Relaxed structures from a DFT study of an adlayer of CH3O on Si-terminated MnP-type RhSi(011) (axes b < a < c)

They can include metastable forms and reference structures, such as a clean host or a free molecule. Learned potentials proposed many of the starting structures, and made any amorphous part.

A slab (C17H51O17Rh48Si48), relaxed in rev-vdW-DF2 with the first 48 atoms held:
181
Lattice="13.2151 0 0 -5.5688 11.9845 0 0 0 25" pbc="T T F"
Si 12.645 1.027 6
Si 5.431 1.414 6
Si 7.949 4.023 6
Si 0.735 4.41 6
Si 3.253 7.019 6
Si 9.255 7.406 6
Si -1.443 10.016 6
Si 4.559 10.403 6
Rh 10.353 0.718 6.726
Rh 1.421 2.201 6.726
Rh 5.657 3.714 6.726
Rh 9.94 5.197 6.726
Rh 0.961 6.71 6.726
Rh 5.244 8.194 6.726
Rh -3.735 9.707 6.726
Rh 0.548 11.19 6.726
Rh 3.475 0.243 6.992
Rh 7.711 1.756 6.992
Rh -1.221 3.239 6.992
Rh 3.015 4.752 6.992
Rh 7.298 6.235 6.992
Rh -1.681 7.748 6.992
Rh 2.602 9.231 6.992
Rh 6.838 10.744 6.992
Si 3.701 2.543 7.718
Si 9.702 2.93 7.718
Si -0.995 5.539 7.718
Si 5.006 5.926 7.718
Si 7.524 8.535 7.718
Si 0.31 8.922 7.718
Si 2.828 11.531 7.718
Si -4.386 11.918 7.718
Si 0.161 2.173 8.795
Si 6.162 2.559 8.795
Si 8.68 5.169 8.795
Si 1.466 5.556 8.795
Si 3.984 8.165 8.795
Si -3.23 8.552 8.795
Si -0.712 11.161 8.795
Si 5.289 11.548 8.795
Rh 6.848 0.35 9.521
Rh 11.084 1.863 9.521
Rh 2.152 3.346 9.521
Rh 6.388 4.859 9.521
Rh -2.544 6.343 9.521
Rh 1.692 7.856 9.521
Rh 5.975 9.339 9.521
Rh -3.004 10.852 9.521
Rh 8.031 7.353 9.743
Rh -0.974 8.886 9.749
Rh 7.549 11.903 9.699
Rh 4.235 1.411 9.765
Rh 8.448 2.951 9.769
Rh 3.716 5.895 9.765
Rh 3.364 10.389 9.809
Rh -0.461 4.409 9.853
Si 8.237 9.695 10.404
Si 1.046 10.069 10.441
Si 9.132 0.75 10.47
Si 1.918 1.112 10.452
Si -0.259 6.736 10.546
Si 5.767 7.037 10.464
Si 4.381 3.739 10.559
Si 10.498 4.061 10.565
Si 5.594 0.35 11.597
Si 11.611 0.725 11.603
Si 6.911 3.712 11.591
Si 9.393 6.32 11.583
Si 2.243 6.64 11.633
Si 4.709 9.286 11.62
Si -2.419 9.683 11.64
Si 0.832 3.43 11.706
Rh 6.793 10.478 12.107
Rh -2.367 11.951 12.118
Rh 7.629 1.401 12.164
Rh -1.872 7.456 12.166
Rh 2.395 9.022 12.16
Rh 11.698 2.882 12.328
Rh 7.121 6.051 12.251
Rh 0.676 1.096 12.421
Rh 2.87 4.325 12.363
Rh 4.552 7.111 12.388
Rh 8.75 8.575 12.36
Rh -0.119 10.16 12.389
Rh 4.122 11.429 12.353
Rh 5.043 2.637 12.481
Rh 9.258 4.194 12.516
Rh 0.321 5.806 12.579
Si 6.473 8.28 13.242
Si -4.284 10.864 13.21
Si 1.858 11.232 13.225
Si 2.331 2.322 13.655
O 3.711 1.206 13.849
O 8.733 2.238 14.015
Si 10.44 1.944 14.079
Si 5.274 4.145 14.233
Si 10.558 5.147 14.225
Si 0.53 7.497 14.227
O -1.005 4.819 14.261
O 6.76 5.002 14.294
O -2.429 6.856 14.254
H 8.834 7.602 14.341
O 1.974 8.43 14.258
O -0.531 8.829 14.299
O 10.301 0.234 14.36
O 4.223 5.443 14.543
H 3.838 7.595 14.623
H -3.045 8.742 14.717
H 5.949 10.587 14.716
H 12.345 0.165 14.837
C -3.393 7.719 14.838
H 5.094 0.118 14.907
O 6.562 8.528 14.914
H 3.675 9.337 14.917
O -3.981 10.977 14.866
O 1.608 11.383 14.875
C 3.166 8.369 15.022
C 4.148 0.635 15.101
H 6.961 2.084 15.06
H -0.234 3.095 15.053
C 5.836 11.618 15.057
H 0.773 4.556 15.232
C 8.019 2.244 15.27
O 2.107 2.573 15.303
C -0.241 4.161 15.276
H 2.364 5.875 15.309
H 7.709 6.443 15.43
H -1.725 10.106 15.351
H -2.192 11.926 15.445
C -0.897 9.42 15.547
O 10.912 2.379 15.613
C 3.295 5.402 15.632
C 7.038 5.597 15.573
O 5.232 3.292 15.658
H 4.297 1.441 15.82
H 8.188 3.209 15.759
O 9.923 4.926 15.758
O 0.386 6.858 15.766
H 0.568 1.285 15.889
H 8.389 1.439 15.908
H 3.068 4.371 15.926
H 9.687 7.502 15.909
H 8.249 9.443 15.875
H 6.108 5.947 16.035
H -0.061 9.99 15.976
H 2.944 8.175 16.082
C -4.471 10.401 16.06
C 2.21 11.134 16.118
H 3.304 11.26 16.081
H 5.645 11.648 16.142
H 7.522 4.865 16.23
H 5.167 7.614 16.177
C 5.925 8.409 16.159
C 1.421 1.846 16.301
H -0.665 4.334 16.273
H -1.227 8.646 16.256
H 5.442 9.36 16.441
H 3.709 5.955 16.496
H 1.988 10.113 16.467
H 8.021 11.081 16.544
H 2.097 1.132 16.802
H -2.004 6.242 16.768
H -3.627 10.256 16.758
C 10.597 2.076 16.948
H 6.682 8.173 16.93
H 1.794 11.838 16.861
C 10.425 5.492 16.957
H 10.173 1.065 17.075
H 1.044 2.558 17.057
C 5.29 3.43 17.055
C 0.758 7.194 17.081
H 1.049 8.251 17.196
H 9.865 2.797 17.348
H 6.23 2.99 17.436
H 5.241 4.478 17.393
H 1.599 6.561 17.417
H 4.444 2.885 17.513
H 9.594 5.971 17.508
H 11.521 2.137 17.551
H 10.852 4.707 17.603
H -0.094 7.006 17.76

A slab (C17H51O17Rh48Si48), relaxed in rev-vdW-DF2 with the first 48 atoms held:
181
Lattice="13.2151 0 0 -5.5688 11.9845 0 0 0 25" pbc="T T F"
Si 12.645 1.027 6
Si 5.431 1.414 6
Si 7.949 4.023 6
Si 0.735 4.41 6
Si 3.253 7.019 6
Si 9.255 7.406 6
Si -1.443 10.016 6
Si 4.559 10.403 6
Rh 10.353 0.718 6.726
Rh 1.421 2.201 6.726
Rh 5.657 3.714 6.726
Rh 9.94 5.197 6.726
Rh 0.961 6.71 6.726
Rh 5.244 8.194 6.726
Rh -3.735 9.707 6.726
Rh 0.548 11.19 6.726
Rh 3.475 0.243 6.992
Rh 7.711 1.756 6.992
Rh -1.221 3.239 6.992
Rh 3.015 4.752 6.992
Rh 7.298 6.235 6.992
Rh -1.681 7.748 6.992
Rh 2.602 9.231 6.992
Rh 6.838 10.744 6.992
Si 3.701 2.543 7.718
Si 9.702 2.93 7.718
Si -0.995 5.539 7.718
Si 5.006 5.926 7.718
Si 7.524 8.535 7.718
Si 0.31 8.922 7.718
Si 2.828 11.531 7.718
Si -4.386 11.918 7.718
Si 0.161 2.173 8.795
Si 6.162 2.559 8.795
Si 8.68 5.169 8.795
Si 1.466 5.556 8.795
Si 3.984 8.165 8.795
Si -3.23 8.552 8.795
Si -0.712 11.161 8.795
Si 5.289 11.548 8.795
Rh 6.848 0.35 9.521
Rh 11.084 1.863 9.521
Rh 2.152 3.346 9.521
Rh 6.388 4.859 9.521
Rh -2.544 6.343 9.521
Rh 1.692 7.856 9.521
Rh 5.975 9.339 9.521
Rh -3.004 10.852 9.521
Rh 4.227 1.39 9.731
Rh 8.034 7.354 9.733
Rh 7.552 11.909 9.7
Rh 8.45 2.957 9.772
Rh 3.71 5.877 9.766
Rh -0.975 8.885 9.752
Rh 3.365 10.39 9.805
Rh -0.457 4.41 9.858
Si 5.761 7.04 10.41
Si 8.238 9.697 10.4
Si 1.049 10.072 10.428
Si 9.135 0.751 10.468
Si 1.922 1.115 10.451
Si 4.406 3.714 10.573
Si 10.499 4.059 10.574
Si -0.264 6.738 10.553
Si 5.59 0.368 11.602
Si 11.609 0.737 11.611
Si 6.915 3.712 11.63
Si 9.364 6.304 11.587
Si 2.242 6.627 11.639
Si 4.709 9.305 11.615
Si -2.429 9.675 11.641
Si 0.867 3.446 11.709
Rh 6.803 10.499 12.108
Rh -2.371 11.948 12.116
Rh 7.652 1.393 12.169
Rh 7.068 6.072 12.194
Rh -1.894 7.438 12.173
Rh 2.39 9.025 12.154
Rh 11.709 2.888 12.342
Rh 4.519 7.114 12.32
Rh 0.689 1.119 12.421
Rh 8.741 8.57 12.352
Rh -0.125 10.162 12.361
Rh 4.121 11.428 12.357
Rh 5.071 2.602 12.451
Rh 9.249 4.18 12.528
Rh 3.015 4.349 12.472
Rh 0.327 5.779 12.571
Si 6.456 8.29 13.206
Si -4.287 10.863 13.205
Si 1.852 11.221 13.21
Si 2.344 2.33 13.661
O 3.708 1.212 13.849
O 8.791 2.223 14.021
Si 10.497 1.9 14.104
O 6.091 5.348 14.095
O -1.02 4.836 14.238
Si 10.538 5.136 14.244
Si 0.55 7.455 14.227
O -0.524 8.775 14.207
Si 4.663 4.379 14.331
O -2.482 6.846 14.28
H 8.766 7.556 14.323
O 1.973 8.414 14.261
O 10.305 0.201 14.378
H 6.466 11.028 14.438
H 3.73 7.322 14.517
H -3.156 8.704 14.786
H 7.837 4.576 14.87
C -3.485 7.671 14.86
O 6.475 8.507 14.871
H 3.787 9.069 14.918
O -4.023 10.966 14.865
O 1.576 11.369 14.854
H 5.107 0.194 14.959
H 6.995 2.269 15.021
H -0.253 3.107 15.021
C 3.176 8.159 14.972
C 4.105 0.613 15.101
H 0.808 4.536 15.088
C 7.095 5.336 15.117
H 7.589 6.309 15.13
H -1.796 10.076 15.115
C 5.712 11.447 15.121
C -0.213 4.176 15.218
C 8.057 2.2 15.269
O 2.08 2.567 15.299
O 5.185 3.167 15.396
C -0.975 9.415 15.401
H -2.197 11.83 15.353
O 4.022 5.424 15.498
O 10.96 2.333 15.643
H 5.203 10.618 15.631
H 0.519 1.254 15.754
H 8.266 1.268 15.796
O 9.948 4.889 15.794
O 0.412 6.868 15.787
H 8.054 9.51 15.833
H 11.773 0.11 15.858
H 4.117 1.379 15.872
H 8.375 3.051 15.883
H 5.332 7.106 15.939
H 9.56 7.41 15.917
H -0.176 10.019 15.852
H 2.961 7.898 16.021
H 6.663 5.145 16.108
C 5.96 7.995 16.085
H -1.343 8.671 16.121
C -4.524 10.376 16.05
C 2.178 11.01 16.074
H 3.264 11.185 16.066
C 1.349 1.798 16.234
H -0.558 4.389 16.238
H 2.081 5.505 16.196
H 1.998 9.95 16.305
C 3.074 5.166 16.512
H 5.372 8.78 16.594
H -5.115 11.117 16.614
H 2.002 1.062 16.734
H -3.675 10.068 16.687
C 5.355 3.188 16.799
H 3 4.1 16.767
H -1.97 6.216 16.775
H 6.801 7.732 16.751
H 1.727 11.618 16.879
H 10.136 0.977 17.023
C 10.611 1.97 16.96
H 0.936 2.477 17
C 10.492 5.439 16.984
H 6.333 2.742 17.053
C 0.589 7.397 17.087
H 1.028 8.407 17.089
H 5.318 4.203 17.224
H 4.571 2.589 17.299
H 9.914 2.707 17.391
H 3.378 5.728 17.416
H 11.529 1.954 17.575
H 10.972 4.651 17.587
H 9.675 5.88 17.583
H -0.38 7.452 17.612
H 1.249 6.732 17.667

A slab (C17H51O17Rh48Si48), relaxed in rev-vdW-DF2 with the first 48 atoms held:
181
Lattice="13.2151 0 0 -5.5688 11.9845 0 0 0 25" pbc="T T F"
Si 12.645 1.027 6
Si 5.431 1.414 6
Si 7.949 4.023 6
Si 0.735 4.41 6
Si 3.253 7.019 6
Si 9.255 7.406 6
Si -1.443 10.016 6
Si 4.559 10.403 6
Rh 10.353 0.718 6.726
Rh 1.421 2.201 6.726
Rh 5.657 3.714 6.726
Rh 9.94 5.197 6.726
Rh 0.961 6.71 6.726
Rh 5.244 8.194 6.726
Rh -3.735 9.707 6.726
Rh 0.548 11.19 6.726
Rh 3.475 0.243 6.992
Rh 7.711 1.756 6.992
Rh -1.221 3.239 6.992
Rh 3.015 4.752 6.992
Rh 7.298 6.235 6.992
Rh -1.681 7.748 6.992
Rh 2.602 9.231 6.992
Rh 6.838 10.744 6.992
Si 3.701 2.543 7.718
Si 9.702 2.93 7.718
Si -0.995 5.539 7.718
Si 5.006 5.926 7.718
Si 7.524 8.535 7.718
Si 0.31 8.922 7.718
Si 2.828 11.531 7.718
Si -4.386 11.918 7.718
Si 0.161 2.173 8.795
Si 6.162 2.559 8.795
Si 8.68 5.169 8.795
Si 1.466 5.556 8.795
Si 3.984 8.165 8.795
Si -3.23 8.552 8.795
Si -0.712 11.161 8.795
Si 5.289 11.548 8.795
Rh 6.848 0.35 9.521
Rh 11.084 1.863 9.521
Rh 2.152 3.346 9.521
Rh 6.388 4.859 9.521
Rh -2.544 6.343 9.521
Rh 1.692 7.856 9.521
Rh 5.975 9.339 9.521
Rh -3.004 10.852 9.521
Rh 8.421 2.921 9.731
Rh 3.721 5.905 9.719
Rh -0.983 8.901 9.734
Rh 7.547 11.88 9.719
Rh 4.227 1.402 9.779
Rh -0.464 4.395 9.83
Rh 8.051 7.387 9.773
Rh 3.37 10.396 9.815
Si 1.924 1.083 10.424
Si 5.778 7.053 10.428
Si 1.045 10.075 10.424
Si 9.126 0.751 10.482
Si 4.406 3.731 10.521
Si 10.47 4.061 10.505
Si -0.28 6.744 10.497
Si 8.26 9.712 10.544
Si 11.65 0.683 11.612
Si 0.893 3.378 11.643
Si 6.915 3.683 11.623
Si 9.349 6.326 11.633
Si 2.233 6.689 11.585
Si 4.75 9.335 11.636
Si -2.5 9.681 11.641
Si 5.551 0.354 11.652
Rh 2.39 9.055 12.142
Rh 3.243 0.09 12.158
Rh 7.606 1.398 12.174
Rh 2.959 4.476 12.217
Rh 7.051 6.008 12.208
Rh -1.832 7.346 12.228
Rh 11.687 2.865 12.281
Rh 4.53 7.144 12.317
Rh -0.185 10.133 12.344
Rh 6.876 10.464 12.299
Rh 0.712 1.16 12.363
Rh 9.249 4.143 12.434
Rh 0.357 5.676 12.442
Rh 4.128 11.445 12.367
Rh 4.932 2.555 12.485
Rh 8.781 8.481 12.455
Si 1.776 11.208 13.207
Si 2.615 2.303 13.258
Si 6.461 8.224 13.284
Si -2.394 5.459 13.647
O 8.775 2.227 14.024
O -0.966 4.554 13.979
O -0.647 8.373 14.028
Si 10.484 1.914 14.058
Si 0.64 7.243 14.112
O -3.299 11.421 14.052
O 6.405 5.057 14.161
O 1.901 8.377 14.207
Si -4.856 10.643 14.212
O 10.445 0.227 14.308
Si 5.049 3.998 14.342
H 3.637 7.295 14.578
H -1.406 10.93 14.688
O 2.591 2.547 14.922
H 0.86 4.317 14.876
H 8.26 4.565 14.925
H -2.363 9.027 14.907
H 3.702 9.067 14.864
O 1.845 11.203 14.88
H -0.232 2.916 14.958
C -0.176 4.004 15.04
O 4.015 5.135 15.029
C 3.089 8.169 14.968
O 6.309 8.422 14.955
O -4.268 9.242 14.956
H 7.071 1.972 15.137
O 10.294 6.017 15.135
H 7.769 6.251 15.114
C -2.278 11.48 15.06
H 3.597 0.539 15.201
C 7.409 5.219 15.16
C -1.425 8.582 15.224
C 8.143 2.036 15.312
H 5.397 10.466 15.26
C 4.81 11.368 15.472
O 7.667 11.501 15.496
H 5.787 0.299 15.628
O 10.752 2.587 15.567
O 5.38 2.957 15.616
H 1.048 1.374 15.659
O 0.555 6.647 15.673
H 5.216 6.797 15.689
H -1.634 7.624 15.7
H 3.762 11.112 15.671
H 8.515 1.116 15.774
H -0.883 9.239 15.916
C 0.917 11.479 15.905
C 1.847 2.039 16.007
H 8.371 2.884 15.969
H -0.522 4.349 16.019
H 2.221 5.285 16.025
H 8.774 7.521 16.027
C 5.75 7.692 16.03
H 2.843 8.001 16.026
H -2.626 11.045 16.01
C 3.269 5.037 16.229
H 7.019 4.998 16.165
C 8.809 8.599 16.203
H 0.346 10.574 16.164
H 5.248 11.877 16.334
C 10.311 5.487 16.447
H 10.013 4.432 16.458
H 1.413 2.875 16.582
H 5.063 8.351 16.59
H 2.512 1.481 16.69
H 3.316 4.035 16.668
H 6.544 7.379 16.728
H 7.906 8.908 16.736
H 12.084 1.546 16.773
C 11.204 2.198 16.837
H -3.525 8.812 16.842
H 1.473 11.796 16.806
H -1.902 5.582 16.901
C 0.671 7.278 16.938
H 0.938 8.345 16.863
C 7.884 11.372 16.889
C 5.547 3.075 17.011
H 3.669 5.762 16.966
H 9.606 6.065 17.07
H -4.377 10.889 17.143
H 6.528 2.658 17.302
H 0.253 0.387 17.355
H 10.409 1.679 17.406
H 11.491 3.098 17.408
H 5.501 4.117 17.371
H 7.065 10.795 17.357
H 4.763 2.498 17.533
H 1.449 6.764 17.529
H -0.284 7.203 17.483

A slab (C18H54O18Rh48Si48), relaxed in rev-vdW-DF2 with the first 48 atoms held:
186
Lattice="13.2151 0 0 -5.5688 11.9845 0 0 0 25" pbc="T T F"
Si 12.645 1.027 6
Si 5.431 1.414 6
Si 7.949 4.023 6
Si 0.735 4.41 6
Si 3.253 7.019 6
Si 9.255 7.406 6
Si -1.443 10.016 6
Si 4.559 10.403 6
Rh 10.353 0.718 6.726
Rh 1.421 2.201 6.726
Rh 5.657 3.714 6.726
Rh 9.94 5.197 6.726
Rh 0.961 6.71 6.726
Rh 5.244 8.194 6.726
Rh -3.735 9.707 6.726
Rh 0.548 11.19 6.726
Rh 3.475 0.243 6.992
Rh 7.711 1.756 6.992
Rh -1.221 3.239 6.992
Rh 3.015 4.752 6.992
Rh 7.298 6.235 6.992
Rh -1.681 7.748 6.992
Rh 2.602 9.231 6.992
Rh 6.838 10.744 6.992
Si 3.701 2.543 7.718
Si 9.702 2.93 7.718
Si -0.995 5.539 7.718
Si 5.006 5.926 7.718
Si 7.524 8.535 7.718
Si 0.31 8.922 7.718
Si 2.828 11.531 7.718
Si -4.386 11.918 7.718
Si 0.161 2.173 8.795
Si 6.162 2.559 8.795
Si 8.68 5.169 8.795
Si 1.466 5.556 8.795
Si 3.984 8.165 8.795
Si -3.23 8.552 8.795
Si -0.712 11.161 8.795
Si 5.289 11.548 8.795
Rh 6.848 0.35 9.521
Rh 11.084 1.863 9.521
Rh 2.152 3.346 9.521
Rh 6.388 4.859 9.521
Rh -2.544 6.343 9.521
Rh 1.692 7.856 9.521
Rh 5.975 9.339 9.521
Rh -3.004 10.852 9.521
Rh 3.721 5.893 9.719
Rh -0.959 8.91 9.731
Rh 7.555 11.914 9.718
Rh 4.224 1.406 9.804
Rh 8.434 2.931 9.769
Rh -0.459 4.389 9.794
Rh 8.076 7.418 9.824
Rh 3.36 10.401 9.809
Si 5.779 7.062 10.401
Si 9.108 0.765 10.488
Si 1.922 1.066 10.518
Si 4.414 3.733 10.521
Si 10.495 4.07 10.527
Si -0.285 6.728 10.482
Si 8.252 9.758 10.48
Si 1.069 10.074 10.469
Si 5.585 0.348 11.603
Si 11.675 0.748 11.636
Si 7.033 3.739 11.645
Si 2.258 6.651 11.581
Si 4.724 9.352 11.622
Si -2.36 9.731 11.623
Si 0.899 3.308 11.681
Si 9.417 6.357 11.652
Rh -1.805 7.455 12.14
Rh 2.414 8.978 12.148
Rh 6.73 10.472 12.122
Rh 7.553 1.492 12.17
Rh 2.915 4.422 12.221
Rh 7.105 6.07 12.178
Rh 3.271 0.05 12.312
Rh 4.579 7.142 12.305
Rh 11.757 3.008 12.377
Rh 9.27 4.191 12.427
Rh 0.268 5.516 12.424
Rh 8.835 8.554 12.371
Rh -0.043 10.186 12.444
Rh 4.033 11.498 12.356
Rh 0.763 1.143 12.514
Rh 5.024 2.623 12.483
Si 6.522 8.29 13.197
Si 2.779 2.207 13.378
Si 1.936 11.033 13.588
Si -1.446 4.806 13.941
O 2.046 8.008 14.094
O -0.514 8.16 14.068
O 10.142 0.4 14.241
O 7.164 0.65 14.189
O 6.542 5.313 14.168
Si 0.695 6.972 14.164
O -3.691 9.54 14.209
Si 10.85 2.004 14.321
Si 5.326 4.09 14.321
Si -3.272 11.219 14.289
H 5.213 1.335 14.525
H 3.832 7.067 14.564
H 6.179 11.109 14.609
O 4.024 5.059 14.742
O -2.61 5.75 14.724
H 1.226 4.201 14.762
H 3.774 8.841 14.789
H 4.549 10.422 14.822
O 9.55 2.889 14.905
H 8.363 4.619 14.91
H 8.135 6.375 14.872
C 3.216 7.915 14.901
O 6.489 8.57 14.857
O -4.701 11.855 14.922
C 5.947 0.651 14.966
O 2.976 2.481 15.013
H -3.025 7.792 15.027
H -1.261 9.782 15.048
C 5.167 11.308 14.986
H -0.076 11.638 14.973
C 7.642 5.423 15.084
O 2.168 10.36 15.12
H 0.489 2.634 15.182
C -3.68 8.62 15.305
C -0.645 8.921 15.278
C 0.521 3.702 15.442
O -0.76 4.27 15.363
H 8.514 8.261 15.466
H 0.345 9.269 15.6
O -2.241 11.324 15.61
O 11.766 1.653 15.672
O 5.815 3.348 15.734
H 7.78 2.308 15.771
O 0.712 6.508 15.758
H 5.56 6.969 15.812
H 7.554 10.294 15.938
H 6.183 0.977 15.988
H 2.461 5.413 16.002
H 2.945 7.786 15.957
C 6.015 7.944 16.027
C 8.825 2.449 16.053
C 3.517 5.155 16.069
H 7.29 5.405 16.125
C 10.481 5.73 16.148
H -1.113 8.311 16.062
C -5.196 11.269 16.139
H 5.192 11.549 16.059
H -3.328 9.102 16.223
H 1.972 1.225 16.332
C 2.776 1.966 16.306
H 9.641 6.379 16.433
C 2.323 10.856 16.422
H 2.577 11.924 16.442
H 9.232 1.509 16.45
H 0.871 3.829 16.477
H 10.278 4.714 16.51
H 5.273 8.594 16.524
H 3.618 4.211 16.603
H 4.047 5.936 16.645
H -1.814 6.086 16.634
H 7.276 11.947 16.559
H 3.716 1.522 16.661
H 6.854 7.795 16.732
H 8.896 3.214 16.845
H 3.129 10.293 16.93
H -4.39 11.133 16.873
C 11.73 2.073 17.013
H 2.506 2.786 16.99
H 1.393 10.709 17.005
C -1.955 11.089 16.965
H 11.291 3.074 17.132
C 5.878 3.588 17.122
C 0.85 6.986 17.075
H 1.173 8.039 17.124
H -2.05 10.025 17.241
H -0.911 11.39 17.166
H -0.455 2.111 17.407
H 5.801 4.657 17.385
H 6.838 3.213 17.512
H 11.155 1.355 17.632
H 5.069 3.052 17.647
H 1.593 6.37 17.612
H -0.109 6.894 17.613
H -2.606 11.673 17.637

A slab (C18H54O18Rh48Si48), relaxed in rev-vdW-DF2 with the first 48 atoms held:
186
Lattice="13.2151 0 0 -5.5688 11.9845 0 0 0 25" pbc="T T F"
Si 12.645 1.027 6
Si 5.431 1.414 6
Si 7.949 4.023 6
Si 0.735 4.41 6
Si 3.253 7.019 6
Si 9.255 7.406 6
Si -1.443 10.016 6
Si 4.559 10.403 6
Rh 10.353 0.718 6.726
Rh 1.421 2.201 6.726
Rh 5.657 3.714 6.726
Rh 9.94 5.197 6.726
Rh 0.961 6.71 6.726
Rh 5.244 8.194 6.726
Rh -3.735 9.707 6.726
Rh 0.548 11.19 6.726
Rh 3.475 0.243 6.992
Rh 7.711 1.756 6.992
Rh -1.221 3.239 6.992
Rh 3.015 4.752 6.992
Rh 7.298 6.235 6.992
Rh -1.681 7.748 6.992
Rh 2.602 9.231 6.992
Rh 6.838 10.744 6.992
Si 3.701 2.543 7.718
Si 9.702 2.93 7.718
Si -0.995 5.539 7.718
Si 5.006 5.926 7.718
Si 7.524 8.535 7.718
Si 0.31 8.922 7.718
Si 2.828 11.531 7.718
Si -4.386 11.918 7.718
Si 0.161 2.173 8.795
Si 6.162 2.559 8.795
Si 8.68 5.169 8.795
Si 1.466 5.556 8.795
Si 3.984 8.165 8.795
Si -3.23 8.552 8.795
Si -0.712 11.161 8.795
Si 5.289 11.548 8.795
Rh 6.848 0.35 9.521
Rh 11.084 1.863 9.521
Rh 2.152 3.346 9.521
Rh 6.388 4.859 9.521
Rh -2.544 6.343 9.521
Rh 1.692 7.856 9.521
Rh 5.975 9.339 9.521
Rh -3.004 10.852 9.521
Rh 3.721 5.893 9.719
Rh -0.959 8.91 9.731
Rh 7.554 11.914 9.718
Rh 4.224 1.406 9.804
Rh 8.435 2.931 9.769
Rh -0.459 4.389 9.795
Rh 8.076 7.418 9.823
Rh 3.36 10.4 9.809
Si 5.779 7.062 10.4
Si 9.108 0.765 10.487
Si 1.922 1.066 10.518
Si 4.414 3.733 10.52
Si 10.495 4.07 10.527
Si -0.284 6.728 10.482
Si 8.252 9.758 10.48
Si 1.069 10.074 10.47
Si 5.585 0.347 11.602
Si 11.675 0.748 11.636
Si 7.034 3.739 11.644
Si 2.257 6.65 11.581
Si 4.724 9.351 11.622
Si -2.36 9.731 11.623
Si 0.898 3.308 11.681
Si 9.417 6.357 11.651
Rh -1.805 7.456 12.14
Rh 2.414 8.977 12.149
Rh 6.73 10.472 12.122
Rh 7.554 1.492 12.169
Rh 2.915 4.421 12.22
Rh 7.106 6.07 12.177
Rh 3.271 0.05 12.311
Rh 4.579 7.141 12.305
Rh 11.757 3.008 12.378
Rh 9.271 4.191 12.427
Rh 0.267 5.516 12.425
Rh 8.835 8.553 12.37
Rh -0.043 10.186 12.445
Rh 4.033 11.498 12.355
Rh 0.762 1.143 12.514
Rh 5.024 2.623 12.481
Si 6.522 8.29 13.197
Si 2.78 2.206 13.377
Si 1.936 11.034 13.587
Si -1.443 4.803 13.944
O 2.047 8.007 14.095
O -0.515 8.158 14.072
O 10.142 0.399 14.242
O 7.165 0.65 14.19
O 6.541 5.314 14.167
Si 0.695 6.971 14.166
O -3.691 9.54 14.209
Si 10.849 2.004 14.321
Si 5.326 4.089 14.32
Si -3.271 11.218 14.289
H 5.213 1.332 14.527
H 3.834 7.071 14.566
H 6.181 11.109 14.606
O 4.024 5.058 14.739
O -2.611 5.744 14.723
H 1.228 4.201 14.768
H 3.771 8.843 14.795
H 4.552 10.42 14.819
O 9.547 2.886 14.905
H 8.361 4.617 14.91
H 8.135 6.373 14.871
C 3.215 7.915 14.905
O 6.493 8.569 14.857
O -4.7 11.855 14.921
C 5.948 0.649 14.968
O 2.976 2.482 15.012
H -3.019 7.79 15.022
C 5.169 11.306 14.985
H -0.073 11.635 14.975
C 7.641 5.422 15.083
H -1.251 9.786 15.052
O 2.17 10.36 15.118
H 0.49 2.634 15.188
C -3.675 8.617 15.303
C -0.64 8.922 15.282
C 0.523 3.702 15.447
O -0.758 4.271 15.368
H 8.52 8.255 15.464
H 0.353 9.264 15.603
O -2.24 11.322 15.611
O 11.765 1.653 15.672
O 5.817 3.348 15.732
H 7.779 2.301 15.774
O 0.716 6.507 15.759
H 5.564 6.971 15.817
H 7.557 10.293 15.937
H 6.184 0.976 15.989
H 2.465 5.421 16.002
H 2.942 7.784 15.96
C 6.018 7.947 16.029
C 8.825 2.446 16.055
C 3.52 5.156 16.067
H 7.289 5.405 16.124
C 10.479 5.727 16.147
H -1.111 8.316 16.067
C -5.195 11.268 16.138
H 5.194 11.546 16.057
H -3.323 9.098 16.221
H 1.973 1.225 16.331
C 2.779 1.965 16.305
H 9.637 6.376 16.43
C 2.328 10.855 16.421
H 2.582 11.923 16.44
H 9.234 1.508 16.453
H 0.873 3.83 16.482
H 10.276 4.712 16.511
H 5.276 8.598 16.523
H 3.616 4.211 16.599
H 4.054 5.932 16.644
H -1.818 6.087 16.634
H 7.275 11.946 16.556
H 3.718 1.519 16.657
H 6.857 7.801 16.734
H 8.894 3.212 16.845
H 3.134 10.291 16.926
H -4.39 11.134 16.873
C 11.729 2.072 17.014
H 2.511 2.784 16.99
H 1.397 10.708 17.005
C -1.96 11.087 16.966
H 11.289 3.072 17.133
C 5.877 3.588 17.121
C 0.847 6.977 17.079
H 1.172 8.029 17.136
H -2.07 10.025 17.244
H -0.912 11.373 17.167
H -0.456 2.112 17.407
H 5.809 4.656 17.384
H 6.832 3.203 17.513
H 11.156 1.353 17.632
H 5.061 3.058 17.643
H 1.585 6.356 17.618
H -0.116 6.885 17.611
H -2.602 11.681 17.637
